Relaxed surfaces of Te6Sb3Y (R3m)

Miller indices refer to the conventional cell with roughly a = 4.3 Å, c = 61.6 Å. A slab's termination, or an adsorbate's site, needn't be the most stable one. Unless it was free, the lattice is the bulk crystal's, which may come from another functional.

A (0001) slab (3 Sb, 6 Te and 1 Y atoms), relaxed in r2SCAN+rVV10 with the first 4 atoms held:
10
Lattice="4.3031 0 0 -2.1515 3.7266 0 0 0 33.0324" pbc="T T F"
Y 0 0 13.344
Te 0 2.484 14.991
Te 2.152 1.242 18.062
Sb 0 0 19.73
Te 0 0 7.671
Sb 0 2.484 9.31
Te 2.152 1.242 11.351
Te 0 2.484 21.708
Sb 2.152 1.242 23.676
Te 0 0 25.362

A (11-20) slab (15 Sb, 30 Te and 5 Y atoms), relaxed in r2SCAN+rVV10 with the first 10 atoms held:
50
Lattice="7.4531 0 0 2.4844 20.6403 0 0 0 23.9061" pbc="T T F"
Te 7.453 0.038 11.953
Sb 2.484 1.705 11.953
Te 4.969 3.722 11.953
Sb 7.453 5.649 11.953
Te 2.484 7.358 11.953
Te 4.969 10.265 11.953
Sb 7.453 11.91 11.953
Te 2.484 13.994 11.953
Y 4.969 15.959 11.953
Te 7.453 17.606 11.953
Te 7.436 17.244 7.265
Te 2.57 7.243 7.635
Te 7.353 0.146 7.7
Te 5.015 3.727 7.716
Te 4.94 10.33 7.719
Te 2.65 14.015 7.659
Sb 2.245 1.595 7.817
Sb 7.628 5.686 7.814
Y 4.932 15.962 7.839
Sb 7.194 11.886 7.869
Sb 3.836 5.621 9.631
Y 8.701 16 9.632
Sb 6.091 1.816 9.714
Te 1.284 3.689 9.674
Sb 3.661 12.03 9.702
Te 3.697 0.055 9.788
Te 6.324 7.305 9.79
Te 1.248 10.328 9.8
Te 6.273 13.974 9.778
Te 3.749 17.672 9.851
Te 3.697 0.055 14.118
Te 6.324 7.305 14.117
Te 1.248 10.328 14.106
Te 6.273 13.974 14.128
Te 3.749 17.672 14.055
Sb 6.091 1.816 14.192
Te 1.284 3.689 14.232
Sb 3.661 12.03 14.204
Sb 3.836 5.621 14.276
Y 8.701 16 14.274
Sb 7.194 11.886 16.037
Sb 2.245 1.595 16.089
Sb 7.628 5.686 16.092
Y 4.932 15.962 16.068
Te 7.353 0.146 16.206
Te 5.015 3.727 16.19
Te 4.94 10.33 16.187
Te 2.65 14.015 16.247
Te 2.57 7.243 16.271
Te 7.436 17.244 16.641

A (0001) slab (3 Sb, 6 Te and 1 Y atoms), relaxed in r2SCAN+rVV10 with the first 4 atoms held:
10
Lattice="4.3031 0 0 -2.1515 3.7266 0 0 0 32.8687" pbc="T T F"
Sb 0 0 13.262
Te 0 2.484 14.97
Te 2.152 1.242 17.878
Sb 0 0 19.522
Te 0 0 7.655
Sb 0 2.484 9.328
Te 2.152 1.242 11.307
Te 0 2.484 21.555
Y 2.152 1.242 23.578
Te 0 0 25.186

A (1 0 -1 10) slab (12 Sb, 24 Te and 4 Y atoms), relaxed in r2SCAN+rVV10 with the first 20 atoms held:
40
Lattice="4.3031 0 0 0 24.0899 0 0 0 25.3984" pbc="T T F"
Te 2.152 1.954 10.843
Te 0 13.92 10.891
Sb 0 4.023 11.047
Te 2.152 6.392 11.072
Sb 0 8.684 11.142
Sb 2.152 15.969 11.107
Te 0 18.396 11.096
Y 2.152 20.72 11.147
Te 2.152 10.788 11.326
Te 0 22.771 11.363
Te 0 3.875 14.036
Te 2.152 15.841 14.083
Sb 2.152 5.945 14.24
Te 0 8.313 14.265
Sb 2.152 10.605 14.335
Sb 0 17.891 14.3
Te 2.152 20.317 14.289
Y 0 22.641 14.34
Te 0 12.709 14.519
Te 2.152 0.603 14.555
Te 0 0.016 7.65
Te 2.152 11.879 7.807
Sb 2.152 1.878 7.946
Te 0 4.449 7.928
Te 2.152 16.462 7.929
Sb 0 13.772 7.968
Y 0 18.61 8.122
Te 2.152 20.716 8.134
Sb 2.152 6.525 8.195
Te 0 8.802 8.316
Te 2.152 5.866 17.058
Sb 0 8.091 17.144
Te 0 17.868 17.17
Sb 2.152 19.987 17.156
Te 2.152 10.259 17.422
Sb 0 12.773 17.405
Y 2.152 0.612 17.52
Te 0 22.278 17.478
Te 2.152 14.683 17.715
Te 0 2.429 18.158

A (10-17) slab (12 Sb, 24 Te and 4 Y atoms), relaxed in r2SCAN+rVV10 with the first 16 atoms held:
40
Lattice="4.3031 0 0 -2.1515 22.3971 0 0 0 29.0212" pbc="T T F"
Te 0 11.932 11.926
Y 2.152 14.225 12.308
Te 0 16.225 12.813
Te 2.152 19.538 12.766
Sb 0 21.557 13.263
Te 0 1.501 13.625
Sb 2.152 3.759 14.021
Te 0 5.816 14.503
Te 2.152 8.978 14.519
Sb 0 10.976 15.025
Te 2.152 13.379 15.36
Y 0 15.672 15.742
Te 2.152 17.672 16.248
Te 0 20.985 16.2
Sb 0 0.607 16.697
Te 2.152 2.948 17.059
Te 2.151 5.835 7.735
Sb -0.001 7.664 8.16
Te 2.151 10.405 8.441
Y -0.001 12.542 9.026
Te 2.151 14.61 9.297
Te 0 18.098 9.301
Sb 2.151 19.886 9.888
Te 2.151 0.057 10.229
Sb -0.001 2.057 10.797
Te 0.001 7.498 11.066
Te 2.15 4.321 11.258
Sb 2.151 9.521 11.382
Sb -0.001 5.255 17.597
Te 0.003 10.56 17.859
Te 2.149 7.323 17.957
Sb 2.153 12.655 18.154
Te 0.001 14.883 18.806
Y 2.151 17.272 19.185
Te 0 0.135 19.481
Sb 2.151 2.312 19.861
Te 0 18.993 20.058
Te 0 4.46 20.484
Sb 2.15 7.044 20.816
Te -0.001 8.892 21.315
